Relaxed point defects in ErCuSO (R-3m)

Each is one defect in a periodic cell, named by the atoms that it adds and removes. Nearby atoms may have rearranged, and its site needn't be the most stable one. Unless it was free, the lattice is the bulk crystal's, which may come from another functional.

One O vacancy (Cu14Er14O13S14, charge +2), loosely relaxed in r2SCAN:
55
Lattice="-9.3988 -3.2559 0 -7.5191 6.5117 0 -1.8798 -1.0853 -9.7786" pbc="T T T"
O -3.753 -0.176 -9.08
O -13.012 3.338 -9.077
O -9.557 3.341 -9.086
O -9.427 -3.263 -8.938
O -15.037 0 -8.93
O -11.269 0.028 -8.935
O -7.501 -0.018 -8.938
Er -11.29 -2.181 -8.379
Er -7.508 -2.175 -8.38
Er -16.942 1.083 -8.391
Er -13.144 1.095 -8.386
Er -9.4 1.097 -8.382
Er -5.628 1.062 -8.386
Er -11.281 4.338 -8.113
S -13.158 -1.124 -6.522
S -9.395 -1.101 -6.517
S -5.668 -1.06 -6.46
S -11.275 2.132 -6.455
S -15.033 2.171 -6.529
S -7.544 2.186 -6.533
S -9.365 5.436 -6.452
Cu -11.276 -0.051 -5.679
Cu -5.636 3.245 -5.714
Cu -13.168 3.268 -5.688
Cu -9.371 -3.236 -5.635
Cu -7.563 0.038 -5.636
Cu -3.748 -0.028 -5.64
Cu -9.406 3.257 -5.643
Cu -13.099 -1.144 -4.143
Cu -9.397 -1.092 -4.122
Cu -5.625 -1.069 -4.1
Cu -15.09 2.142 -4.142
Cu -11.281 2.232 -4.112
Cu -7.531 2.208 -4.134
Cu -9.371 5.431 -4.072
S -11.267 0.041 -3.282
S -7.522 0.022 -3.257
S -5.596 3.226 -3.305
S -13.207 3.253 -3.281
S -9.427 -3.264 -3.173
S -3.713 -0.03 -3.168
S -9.396 3.309 -3.17
Er -11.275 -1.94 -1.505
Er -11.463 4.235 -1.508
Er -7.326 4.229 -1.515
Er -7.566 -2.16 -1.391
Er -5.621 1.043 -1.396
Er -13.154 1.082 -1.394
Er -9.371 1.126 -1.391
O -5.681 -1.126 -0.825
O -9.406 -1.021 -0.822
O -15.008 2.153 -0.837
O -11.305 2.152 -0.834
O -7.458 2.151 -0.828
O -3.765 2.198 -0.833

One O vacancy (Cu14Er14O13S14, charge +1, atomic moments summing to 0.6 μB), relaxed in r2SCAN:
55
Lattice="-9.3988 -3.2559 0 -7.5191 6.5117 0 -1.8798 -1.0853 -9.7786" pbc="T T T"
O -3.754 -0.093 -9.013
O -13.077 3.301 -9.016
O -9.483 3.306 -9.019
O -9.411 -3.258 -8.942
O -15.037 0 -8.936
O -11.272 0.014 -8.943
O -7.511 -0.01 -8.944
Er -11.284 -2.18 -8.377
Er -7.509 -2.174 -8.381
Er -16.928 1.084 -8.384
Er -13.15 1.091 -8.383
Er -9.4 1.093 -8.381
Er -5.635 1.071 -8.384
Er -11.278 4.34 -8.23
S -13.16 -1.104 -6.528
S -9.394 -1.096 -6.525
S -5.651 -1.075 -6.492
S -11.278 2.148 -6.494
S -15.038 2.17 -6.528
S -7.533 2.177 -6.531
S -9.388 5.423 -6.482
Cu -11.275 -0.033 -5.663
Cu -13.164 3.26 -5.673
Cu -5.643 3.252 -5.68
Cu -9.396 -3.247 -5.638
Cu -7.543 0.02 -5.64
Cu -3.75 -0.013 -5.644
Cu -9.407 3.25 -5.643
Cu -13.128 -1.112 -4.14
Cu -9.392 -1.086 -4.126
Cu -5.625 -1.078 -4.116
Cu -15.069 2.158 -4.139
Cu -11.285 2.198 -4.121
Cu -7.528 2.191 -4.128
Cu -9.378 5.431 -4.06
S -11.27 0.018 -3.273
S -7.516 0.012 -3.261
S -5.621 3.244 -3.284
S -13.179 3.257 -3.274
S -9.407 -3.251 -3.221
S -3.737 -0.007 -3.22
S -9.402 3.279 -3.22
Er -1.876 1.205 -1.457
Er -11.382 4.283 -1.46
Er -7.413 4.284 -1.461
Er -7.541 -2.168 -1.398
Er -13.155 1.086 -1.398
Er -9.384 1.107 -1.399
Er -5.624 1.068 -1.402
O -9.399 -1.053 -0.828
O -5.661 -1.104 -0.831
O -15.021 2.16 -0.835
O -11.292 2.159 -0.836
O -7.485 2.16 -0.833
O -3.756 2.186 -0.835

One S vacancy (Cu14Er14O14S13, charge +2), loosely relaxed in r2SCAN:
55
Lattice="-9.3988 -3.2559 0 -7.5191 6.5117 0 -1.8798 -1.0853 -9.7786" pbc="T T T"
O -15.008 -0.036 -8.984
O -11.257 0.044 -8.986
O -7.527 -0.002 -8.964
O -13.21 3.248 -8.989
O -9.489 -3.307 -8.897
O -3.674 -0.053 -8.902
O -9.406 3.359 -8.899
Er -11.279 -2.076 -8.455
Er -16.841 1.026 -8.454
Er -11.369 4.296 -8.472
Er -7.561 -2.176 -8.393
Er -5.619 1.046 -8.394
Er -13.154 1.082 -8.419
Er -9.381 1.124 -8.393
S -13.077 -1.084 -6.554
S -5.628 -1.126 -6.554
S -11.319 2.247 -6.558
S -7.475 2.183 -6.557
S -9.445 -1.08 -6.55
S -15.073 2.1 -6.548
Cu -7.519 -0.017 -5.675
Cu -11.249 0.119 -5.653
Cu -13.258 3.245 -5.643
Cu -5.565 3.195 -5.648
Cu -8.914 -2.984 -5.539
Cu -4.236 0.279 -5.543
Cu -9.393 2.641 -5.548
Cu -5.698 -1.14 -4.083
Cu -13.114 -0.996 -4.08
Cu -9.401 -0.99 -4.103
Cu -14.995 2.1 -4.072
Cu -7.421 2.137 -4.099
Cu -11.362 2.168 -4.07
Cu -9.402 5.428 -3.785
S -9.395 -3.245 -3.319
S -11.262 0.009 -3.266
S -7.515 0.005 -3.266
S -3.77 0.011 -3.328
S -5.625 3.247 -3.256
S -13.18 3.254 -3.263
S -9.386 3.255 -3.349
Er -7.541 -2.177 -1.407
Er -13.133 1.059 -1.437
Er -9.385 1.12 -1.444
Er -5.639 1.085 -1.406
Er -1.863 1.093 -1.418
Er -11.331 4.331 -1.45
Er -7.499 4.355 -1.417
O -9.4 -1.054 -0.866
O -15.014 2.154 -0.863
O -11.271 2.177 -0.866
O -9.428 5.405 -0.895
O -5.693 -1.1 -0.835
O -3.721 2.122 -0.834
O -7.508 2.224 -0.837

One S vacancy (Cu14Er14O14S13, charge -2), relaxed in r2SCAN:
55
Lattice="-9.3988 -3.2559 0 -7.5191 6.5117 0 -1.8798 -1.0853 -9.7786" pbc="T T T"
O -9.274 -3.155 -9.038
O -3.774 0.085 -8.969
O -15.002 0.039 -8.933
O -7.45 0.043 -8.911
O -11.243 0.087 -8.943
O -9.348 3.245 -8.943
O -13.091 3.306 -8.913
Er -11.224 -2.166 -8.42
Er -7.454 -2.136 -8.36
Er -16.916 1.196 -8.398
Er -5.592 1.154 -8.352
Er -13.134 1.123 -8.326
Er -9.358 1.093 -8.339
Er -11.121 4.44 -8.327
S -13.112 -1.106 -6.521
S -9.373 -1.116 -6.544
S -5.636 -0.986 -6.487
S -11.246 2.147 -6.492
S -15.021 2.204 -6.533
S -7.575 2.284 -6.46
Cu -9.184 5.619 -6.542
Cu -14.966 0.022 -5.688
Cu -11.237 -0.028 -5.673
Cu -7.564 0.068 -5.656
Cu -13.143 3.308 -5.644
Cu -9.507 3.454 -5.608
Cu -3.704 -1.268 -5.409
Cu -13.127 -1.114 -4.174
Cu -9.403 -1.138 -4.208
Cu -15.079 2.224 -4.212
Cu -11.247 2.204 -4.114
Cu -7.509 2.26 -4.129
Cu -9.266 5.392 -4.102
Cu -5.697 -1.017 -4
S -9.38 -3.238 -3.272
S -11.252 0.032 -3.253
S -7.544 0.059 -3.256
S -5.599 3.3 -3.261
S -3.739 0.043 -3.212
S -13.134 3.284 -3.248
S -9.366 3.227 -3.095
Er -7.476 -2.124 -1.437
Er -13.128 1.13 -1.382
Er -9.37 1.134 -1.357
Er -5.579 1.126 -1.387
Er -1.849 1.118 -1.42
Er -7.483 4.37 -1.393
Er -11.207 4.395 -1.346
O -9.365 -1.062 -0.863
O -5.561 -1.031 -0.842
O -15.006 2.217 -0.848
O -11.275 2.207 -0.803
O -7.444 2.167 -0.807
O -3.736 2.236 -0.831
O -9.324 5.483 -0.798

One S vacancy (Cu14Er14O14S13, charge +1, atomic moments summing to 0.6 μB), loosely relaxed in r2SCAN:
55
Lattice="-9.3988 -3.2559 0 -7.5191 6.5117 0 -1.8798 -1.0853 -9.7786" pbc="T T T"
O -15.021 -0.019 -8.951
O -11.273 0.016 -8.952
O -9.444 -3.292 -8.911
O -7.522 0.003 -8.931
O -3.701 -0.027 -8.905
O -13.185 3.257 -8.943
O -9.407 3.313 -8.905
Er -7.542 -2.168 -8.363
Er -11.266 -2.119 -8.408
Er -16.877 1.046 -8.408
Er -13.154 1.089 -8.384
Er -9.392 1.098 -8.364
Er -5.626 1.058 -8.365
Er -11.33 4.319 -8.404
S -13.103 -1.131 -6.512
S -9.419 -1.135 -6.508
S -5.592 -1.084 -6.504
S -15.095 2.143 -6.51
S -11.254 2.229 -6.515
S -7.546 2.203 -6.512
Cu -7.521 -0.008 -5.682
Cu -11.258 0.059 -5.667
Cu -13.209 3.241 -5.661
Cu -5.597 3.203 -5.665
Cu -9.436 -3.283 -5.641
Cu -3.71 -0.028 -5.642
Cu -9.4 3.319 -5.644
Cu -9.401 5.428 -4.262
Cu -13.151 -1.082 -4.109
Cu -9.386 -1.074 -4.116
Cu -5.646 -1.078 -4.11
Cu -15.04 2.157 -4.106
Cu -11.287 2.181 -4.114
Cu -7.514 2.157 -4.12
S -9.434 -3.272 -3.296
S -11.269 0.008 -3.276
S -7.517 0.005 -3.264
S -3.733 -0.012 -3.294
S -5.636 3.249 -3.267
S -13.168 3.262 -3.271
S -9.392 3.292 -3.305
Er -7.537 -2.183 -1.408
Er -13.144 1.074 -1.43
Er -9.396 1.109 -1.429
Er -5.638 1.09 -1.393
Er -1.859 1.081 -1.405
Er -11.301 4.338 -1.421
Er -7.519 4.362 -1.406
O -9.391 -1.059 -0.847
O -5.674 -1.095 -0.817
O -3.734 2.144 -0.819
O -15.02 2.155 -0.843
O -11.275 2.172 -0.838
O -7.515 2.201 -0.821
O -9.421 5.416 -0.84

One S vacancy (Cu14Er14O14S13, charge -1, atomic moments summing to 0.7 μB), loosely relaxed in r2SCAN:
55
Lattice="-9.3988 -3.2559 0 -7.5191 6.5117 0 -1.8798 -1.0853 -9.7786" pbc="T T T"
O -9.337 -3.197 -9.01
O -15.013 0.022 -8.939
O -7.469 0.033 -8.909
O -3.733 0.037 -8.942
O -11.248 0.067 -8.943
O -13.105 3.301 -8.914
O -9.36 3.289 -8.928
Er -7.486 -2.15 -8.357
Er -11.246 -2.122 -8.421
Er -16.883 1.144 -8.406
Er -5.592 1.129 -8.352
Er -11.205 4.389 -8.354
Er -13.145 1.114 -8.327
Er -9.362 1.1 -8.34
S -13.117 -1.1 -6.523
S -9.398 -1.131 -6.531
S -5.633 -1.005 -6.498
S -15.045 2.195 -6.53
S -11.23 2.188 -6.494
S -7.575 2.263 -6.467
Cu -1.434 -0.756 -6.369
Cu -14.973 0.011 -5.682
Cu -11.254 0.004 -5.669
Cu -7.571 0.047 -5.653
Cu -13.145 3.306 -5.652
Cu -9.465 3.539 -5.669
Cu -3.625 -1.095 -5.496
Cu -13.13 -1.111 -4.168
Cu -9.404 -1.121 -4.193
Cu -15.078 2.204 -4.205
Cu -11.229 2.218 -4.131
Cu -7.5 2.237 -4.131
Cu -5.681 -1.048 -4.041
Cu -9.28 5.412 -4
S -9.364 -3.227 -3.26
S -11.256 0.03 -3.259
S -7.527 0.048 -3.256
S -13.138 3.269 -3.258
S -5.604 3.283 -3.256
S -3.744 0.026 -3.245
S -9.366 3.244 -3.161
Er -7.49 -2.137 -1.432
Er -13.126 1.11 -1.399
Er -9.374 1.133 -1.379
Er -5.596 1.119 -1.382
Er -1.842 1.108 -1.417
Er -11.237 4.378 -1.361
Er -7.484 4.375 -1.396
O -9.375 -1.047 -0.859
O -15.001 2.198 -0.85
O -5.591 -1.048 -0.829
O -11.271 2.203 -0.805
O -7.464 2.191 -0.805
O -3.723 2.198 -0.821
O -9.355 5.46 -0.811

One S vacancy (Cu14Er14O14S13, charge -3, atomic moments summing to 0.7 μB), relaxed in r2SCAN:
55
Lattice="-9.3988 -3.2559 0 -7.5191 6.5117 0 -1.8798 -1.0853 -9.7786" pbc="T T T"
O -9.241 -3.133 -9.029
O -14.99 0.035 -8.928
O -7.452 0.043 -8.909
O -11.241 0.093 -8.933
O -3.802 0.108 -8.949
O -9.348 3.203 -8.923
O -13.112 3.29 -8.908
Er -11.217 -2.213 -8.445
Er -7.437 -2.133 -8.364
Er -16.956 1.23 -8.431
Er -5.603 1.166 -8.35
Er -11.072 4.472 -8.358
Er -13.135 1.12 -8.322
Er -9.362 1.081 -8.341
S -13.105 -1.114 -6.521
S -9.366 -1.119 -6.542
S -5.637 -0.982 -6.489
S -11.247 2.146 -6.495
S -15.029 2.196 -6.532
S -7.583 2.3 -6.463
Cu -9.163 5.643 -6.499
Cu -14.964 0.007 -5.683
Cu -11.234 -0.027 -5.677
Cu -7.557 0.081 -5.655
Cu -13.147 3.311 -5.65
Cu -9.514 3.465 -5.615
Cu -3.71 -1.284 -5.423
Cu -13.129 -1.107 -4.176
Cu -9.397 -1.119 -4.211
Cu -15.077 2.215 -4.214
Cu -11.241 2.215 -4.12
Cu -7.517 2.249 -4.132
Cu -9.289 5.391 -4.079
Cu -5.688 -1.023 -3.989
S -9.387 -3.237 -3.295
S -11.246 0.024 -3.261
S -7.541 0.051 -3.258
S -13.15 3.275 -3.254
S -5.608 3.296 -3.264
S -3.736 0.052 -3.216
S -9.358 3.239 -3.097
Er -7.549 -2.163 -1.414
Er -13.098 1.096 -1.385
Er -5.578 1.126 -1.387
Er -1.785 1.078 -1.384
Er -9.355 1.171 -1.352
Er -7.482 4.446 -1.36
Er -11.25 4.382 -1.349
O -9.363 -0.964 -0.887
O -14.922 2.161 -0.873
O -5.575 -1.024 -0.846
O -11.269 2.202 -0.803
O -7.434 2.176 -0.807
O -3.732 2.217 -0.827
O -9.415 5.431 -0.811

One Er vacancy (Cu14Er13O14S14, charge -3), loosely relaxed in r2SCAN:
55
Lattice="-9.3988 -3.2559 0 -7.5191 6.5117 0 -1.8798 -1.0853 -9.7786" pbc="T T T"
O -3.772 0.331 -8.993
O -13.451 3.073 -9.002
O -9.107 3.101 -8.994
O -9.378 -3.235 -8.938
O -15.042 0.001 -8.923
O -11.28 -0.028 -8.938
O -7.553 0.014 -8.942
Er -11.294 -2.194 -8.366
Er -7.493 -2.169 -8.372
Er -16.926 1.094 -8.365
Er -13.152 1.084 -8.367
Er -9.42 1.106 -8.371
Er -5.646 1.074 -8.369
S -13.164 -1.078 -6.467
S -9.399 -1.086 -6.493
S -5.649 -1.081 -6.544
S -15.033 2.166 -6.469
S -11.277 2.151 -6.526
S -7.518 2.172 -6.472
S -9.381 5.433 -6.525
Cu -7.48 -0.024 -5.662
Cu -3.751 -0.03 -5.718
Cu -13.122 3.278 -5.719
Cu -9.434 3.27 -5.703
Cu -9.436 -3.27 -5.643
Cu -11.27 0.043 -5.646
Cu -5.645 3.265 -5.612
Cu -5.625 -1.097 -4.183
Cu -11.263 2.168 -4.164
Cu -9.4 5.428 -4.162
Cu -13.174 -1.098 -4.127
Cu -9.4 -1.078 -4.137
Cu -15.022 2.218 -4.128
Cu -7.542 2.173 -4.13
S -7.523 0.005 -3.268
S -3.776 0.006 -3.262
S -13.127 3.263 -3.253
S -9.403 3.255 -3.256
S -9.383 -3.239 -3.237
S -11.29 -0.022 -3.229
S -5.659 3.288 -3.23
Er -7.486 -2.151 -1.402
Er -13.16 1.092 -1.38
Er -9.404 1.054 -1.402
Er -5.671 1.108 -1.404
Er -1.89 1.047 -1.308
Er -11.247 4.355 -1.318
Er -7.556 4.369 -1.308
O -9.34 -1.103 -0.854
O -5.654 -1.021 -0.864
O -11.255 2.102 -0.855
O -7.569 2.128 -0.86
O -14.996 2.23 -0.851
O -3.834 2.181 -0.854
O -9.405 5.424 -0.925

One interstitial S atom (Cu14Er14O14S15, charge -2), loosely relaxed in r2SCAN:
57
Lattice="-9.3988 -3.2559 0 -7.5191 6.5117 0 -1.8798 -1.0853 -9.7786" pbc="T T T"
O -9.627 -3.133 -8.871
O -15.03 -0.253 -8.867
O -11.237 0.001 -8.925
O -7.547 0.04 -8.924
O -3.762 -0.001 -8.949
O -9.42 3.219 -8.924
O -12.947 3.393 -8.871
Er -7.541 -2.188 -8.42
Er -11.366 -2.11 -8.356
Er -5.652 0.983 -8.355
Er -16.901 1.075 -8.422
Er -13.162 1.103 -8.419
Er -9.403 1.085 -8.359
Er -11.188 4.378 -8.352
S -13.174 -1.077 -6.492
S -9.386 -1.081 -6.51
S -5.64 -1.108 -6.495
S -11.281 2.147 -6.506
S -15.037 2.172 -6.489
S -7.531 2.177 -6.502
S -9.374 5.426 -6.493
Cu -7.509 0.009 -5.654
Cu -3.75 -0.003 -5.654
Cu -5.65 3.261 -5.653
Cu -9.392 -3.24 -5.647
Cu -11.275 -0.018 -5.647
Cu -13.152 3.244 -5.639
Cu -9.416 3.246 -5.649
Cu -13.164 -1.1 -4.129
Cu -9.398 -1.065 -4.139
Cu -5.625 -1.097 -4.128
Cu -15.051 2.18 -4.137
Cu -11.294 2.157 -4.129
Cu -7.527 2.17 -4.125
Cu -9.379 5.425 -4.133
S -9.399 -3.233 -3.273
S -11.29 -0.007 -3.274
S -7.503 -0.012 -3.289
S -3.749 -0.008 -3.279
S -13.165 3.252 -3.288
S -9.426 3.254 -3.285
S -5.64 3.274 -3.286
Er -7.52 -2.191 -1.361
Er -9.319 1.027 -1.426
Er -13.138 1.103 -1.36
Er -1.881 1.086 -1.422
Er -5.631 1.191 -1.427
Er -7.614 4.303 -1.43
Er -11.303 4.356 -1.358
O -9.444 -1.086 -0.857
O -5.65 -0.829 -0.912
O -15.255 2.033 -0.91
O -11.058 2.049 -0.91
O -3.739 2.132 -0.858
O -9.381 5.463 -0.858
O -7.523 2.172 -0.831
S -13.162 3.257 0

One interstitial Er atom (Cu14Er15O14S14, charge +3), loosely relaxed in r2SCAN:
57
Lattice="-9.3988 -3.2559 0 -7.5191 6.5117 0 -1.8798 -1.0853 -9.7786" pbc="T T T"
O -9.384 -3.249 -8.97
O -15.01 -0.025 -8.988
O -11.263 0.005 -8.962
O -7.502 -0.007 -9.005
O -3.732 -0.026 -8.994
O -13.129 3.261 -8.988
O -9.346 3.271 -9.014
Er -7.506 -2.181 -8.47
Er -9.37 1.095 -8.455
Er -5.611 1.079 -8.466
Er -11.224 4.32 -8.549
Er -11.271 -2.18 -8.383
Er -16.88 1.085 -8.411
Er -13.151 1.072 -8.423
S -5.601 -1.093 -6.665
S -13.062 -1.062 -6.57
S -9.361 -1.06 -6.575
S -14.992 2.122 -6.583
S -7.451 2.147 -6.585
S -11.289 2.177 -6.63
S -9.349 5.425 -6.563
Cu -9.307 -3.221 -5.832
Cu -5.583 3.203 -5.745
Cu -7.46 -0.007 -5.624
Cu -11.176 0.078 -5.643
Cu -9.392 2.095 -5.471
Cu -6.727 -2.566 -5.416
Cu -4.843 0.611 -5.413
Er -11.255 4.338 -5.168
Cu -9.293 -1.165 -4.247
Cu -13.084 -0.855 -4.197
Cu -15.17 2.022 -4.203
Cu -7.309 2.141 -4.154
Cu -9.105 5.617 -4.22
Cu -11.263 1.981 -3.756
Cu -5.742 -1.001 -3.615
S -3.69 -0.003 -3.435
S -13.134 3.231 -3.441
S -9.363 3.312 -3.444
S -11.185 -0.123 -3.268
S -5.579 3.253 -3.26
S -9.282 -3.224 -3.239
S -7.602 0.068 -3.238
Er -7.446 4.351 -1.451
Er -7.531 -2.174 -1.377
Er -13.143 1.059 -1.41
Er -9.378 1.075 -1.374
Er -5.632 1.118 -1.414
Er -1.822 1.082 -1.427
Er -11.25 4.332 -1.394
O -9.376 5.396 -0.955
O -5.607 -1.097 -0.921
O -3.723 2.141 -0.903
O -14.977 2.178 -0.881
O -11.265 2.183 -0.904
O -7.517 2.187 -0.895
O -9.381 -1.08 -0.84

One interstitial Er atom (Cu14Er15O14S14, charge +2, atomic moments summing to 0.8 μB), loosely relaxed in r2SCAN:
57
Lattice="-9.3988 -3.2559 0 -7.5191 6.5117 0 -1.8798 -1.0853 -9.7786" pbc="T T T"
O -9.38 -3.259 -8.963
O -15.009 -0.02 -8.984
O -7.513 0.003 -9.013
O -3.709 -0.026 -9.015
O -13.115 3.221 -9.013
O -9.326 3.266 -9
O -11.26 0.005 -8.936
Er -11.213 4.305 -8.558
Er -7.489 -2.186 -8.482
Er -5.597 1.068 -8.496
Er -11.268 -2.194 -8.372
Er -16.879 1.086 -8.403
Er -13.146 1.072 -8.406
Er -9.371 1.103 -8.43
S -5.537 -1.151 -6.887
S -13.068 -1.084 -6.559
S -9.36 -1.064 -6.567
S -14.992 2.147 -6.573
S -7.443 2.143 -6.586
S -11.267 2.191 -6.583
S -9.355 5.422 -6.53
Cu -9.326 -3.231 -5.754
Cu -7.444 -0.073 -5.771
Cu -14.926 0.018 -5.72
Cu -11.19 0.071 -5.625
Cu -6.782 -2.484 -5.464
Cu -5.018 0.647 -5.518
Cu -9.34 2.209 -5.409
Er -11.355 4.418 -5.137
Cu -7.058 1.886 -4.277
Cu -9.206 -1.13 -4.238
Cu -15.08 2.07 -4.153
Cu -9.145 5.602 -4.154
Cu -13.087 -1.038 -4.144
Cu -5.858 -0.886 -3.817
Cu -11.313 1.983 -3.817
S -13.151 3.256 -3.385
S -9.406 3.326 -3.42
S -11.201 -0.116 -3.276
S -3.694 -0.009 -3.332
S -5.588 3.258 -3.265
S -9.284 -3.217 -3.239
S -7.66 0.089 -3.069
Er -7.444 4.347 -1.454
Er -7.523 -2.158 -1.38
Er -13.142 1.072 -1.425
Er -5.643 1.107 -1.421
Er -1.823 1.077 -1.438
Er -11.256 4.322 -1.415
Er -9.392 1.09 -1.347
O -5.598 -1.102 -0.899
O -14.979 2.177 -0.874
O -11.276 2.163 -0.887
O -7.523 2.21 -0.868
O -3.724 2.153 -0.908
O -9.358 5.382 -0.947
O -9.387 -1.081 -0.817

One interstitial Cu atom (Cu15Er14O14S14, charge +1), loosely relaxed in r2SCAN:
57
Lattice="-9.3988 -3.2559 0 -7.5191 6.5117 0 -1.8798 -1.0853 -9.7786" pbc="T T T"
O -9.417 -3.255 -8.967
O -15.038 0.003 -8.98
O -11.276 0.022 -8.965
O -7.507 -0.014 -8.968
O -3.752 -0.004 -8.976
O -13.155 3.265 -8.981
O -9.406 3.259 -8.981
Er -11.277 4.341 -8.483
Er -11.283 -2.153 -8.403
Er -7.531 -2.184 -8.408
Er -16.92 1.077 -8.42
Er -13.167 1.093 -8.422
Er -9.383 1.081 -8.41
Er -5.627 1.087 -8.42
S -13.144 -1.015 -6.554
S -15.096 2.147 -6.554
S -7.469 2.131 -6.556
S -9.394 -1.087 -6.537
S -5.64 -1.091 -6.537
S -11.278 2.165 -6.533
S -9.393 5.425 -6.531
Cu -9.413 -3.233 -5.653
Cu -5.64 3.26 -5.657
Cu -11.249 0.007 -5.649
Cu -7.521 -0.017 -5.649
Cu -3.763 0.237 -5.606
Cu -9.218 3.105 -5.609
Cu -13.365 3.152 -5.594
Cu -11.272 4.338 -5.514
Cu -9.392 -1.069 -4.137
Cu -5.622 -1.101 -4.112
Cu -13.139 -0.997 -4.099
Cu -15.127 2.127 -4.096
Cu -7.458 2.121 -4.095
Cu -11.287 2.191 -4.117
Cu -9.403 5.417 -4.126
S -9.415 -3.236 -3.287
S -11.259 0.021 -3.282
S -7.515 -0.009 -3.278
S -3.757 0.046 -3.277
S -13.192 3.232 -3.27
S -9.372 3.24 -3.28
S -5.638 3.249 -3.277
Er -7.535 -2.168 -1.417
Er -13.156 1.086 -1.426
Er -9.393 1.097 -1.415
Er -5.636 1.083 -1.418
Er -1.868 1.107 -1.436
Er -11.294 4.344 -1.44
Er -7.509 4.338 -1.441
O -9.399 -1.066 -0.855
O -5.648 -1.095 -0.862
O -15.043 2.167 -0.865
O -11.279 2.183 -0.868
O -7.504 2.169 -0.86
O -3.752 2.171 -0.864
O -9.405 5.427 -0.897

O in place of one Er atom (Cu14Er13O15S14, charge -3), loosely relaxed in r2SCAN:
56
Lattice="-9.3988 -3.2559 0 -7.5191 6.5117 0 -1.8798 -1.0853 -9.7786" pbc="T T T"
O -13.63 3.066 -9.078
O -8.943 3.107 -9.061
O -9.387 -3.184 -8.969
O -11.271 -0.107 -8.994
O -15.034 0.019 -8.96
O -7.539 0.054 -8.982
O -3.799 0.331 -9.001
Er -11.311 -2.205 -8.398
Er -7.538 -2.105 -8.401
Er -16.863 1.149 -8.398
Er -13.101 1.126 -8.429
Er -5.663 1.112 -8.4
Er -9.457 1.161 -8.423
O -11.292 2.326 -7.908
S -5.651 -1.045 -6.582
S -9.373 5.45 -6.561
S -13.137 -1.024 -6.482
S -9.438 -1.021 -6.513
S -15.01 2.216 -6.469
S -7.51 2.217 -6.487
S -11.275 2.296 -6.236
Cu -3.749 0.007 -5.792
Cu -9.435 -3.229 -5.687
Cu -7.488 0.007 -5.725
Cu -5.636 3.302 -5.659
Cu -11.284 0.168 -5.596
Cu -9.387 3.322 -5.639
Cu -13.154 3.36 -5.642
Cu -13.205 -1.076 -4.154
Cu -9.38 -1.073 -4.182
Cu -5.618 -0.994 -4.222
Cu -7.498 2.201 -4.156
Cu -9.419 5.505 -4.208
Cu -15.05 2.24 -4.142
Cu -11.249 2.174 -3.652
S -9.398 -3.219 -3.262
S -7.535 0.043 -3.307
S -3.774 0.038 -3.278
S -13.144 3.333 -3.273
S -9.354 3.318 -3.273
S -11.287 -0.045 -3.249
S -5.647 3.335 -3.243
Er -7.49 -2.111 -1.431
Er -9.385 1.038 -1.414
Er -13.166 1.118 -1.385
Er -5.679 1.164 -1.426
Er -1.9 1.047 -1.308
Er -11.268 4.41 -1.324
Er -7.539 4.42 -1.319
O -9.368 -1.124 -0.9
O -5.686 -0.945 -0.913
O -11.226 2.127 -0.902
O -7.594 2.168 -0.889
O -3.826 2.213 -0.887
O -14.956 2.295 -0.896
O -9.411 5.433 -0.915

O in place of one Er atom (Cu14Er13O15S14, charge -5), loosely relaxed in r2SCAN:
56
Lattice="-9.3988 -3.2559 0 -7.5191 6.5117 0 -1.8798 -1.0853 -9.7786" pbc="T T T"
O -13.487 3.015 -8.993
O -9.254 -3.142 -8.865
O -15.074 -0.014 -8.88
O -11.324 -0.028 -8.895
O -7.586 -0.012 -8.905
O -3.871 0.459 -8.912
O -9.054 2.962 -8.905
Er -11.297 -2.313 -8.445
Er -17.042 1.18 -8.445
Er -7.447 -2.164 -8.345
Er -13.195 1.027 -8.349
Er -9.463 1.017 -8.336
Er -5.741 1.122 -8.332
S -9.434 -1.124 -6.469
S -5.647 -1.089 -6.526
S -15.079 2.14 -6.458
S -11.316 2.136 -6.515
S -9.437 5.418 -6.507
S -13.192 -1.082 -6.417
S -7.552 2.17 -6.426
Cu -3.782 -0.016 -5.663
Cu -13.167 3.263 -5.701
Cu -9.475 3.253 -5.698
Cu -9.488 -3.314 -5.623
Cu -11.303 0.031 -5.614
Cu -7.494 -0.042 -5.648
Cu -5.674 3.242 -5.564
Cu -5.628 -1.118 -4.151
Cu -9.427 -1.104 -4.128
Cu -11.303 2.125 -4.135
Cu -7.582 2.121 -4.099
Cu -15.072 2.164 -4.122
Cu -3.844 2.182 -4.079
Cu -9.471 5.405 -4.139
S -9.433 -3.274 -3.263
S -7.546 -0.041 -3.266
S -13.191 3.226 -3.278
S -9.444 3.243 -3.272
S -11.308 -0.077 -3.22
S -3.812 0.011 -3.245
S -5.731 3.271 -3.185
Er -13.134 0.977 -1.365
Er -9.416 1.132 -1.397
Er -5.714 1.087 -1.374
Er -7.654 -2.235 -1.295
Er -11.404 4.285 -1.343
Er -1.774 0.899 -1.127
Er -7.604 4.544 -1.127
O -5.696 -1.033 -0.855
O -9.349 -0.905 -0.888
O -14.83 2.135 -0.88
O -9.628 5.287 -0.945
O -11.303 2.072 -0.842
O -7.586 2.12 -0.831
O -3.89 2.124 -0.815
O -9.36 -3.231 -0.103
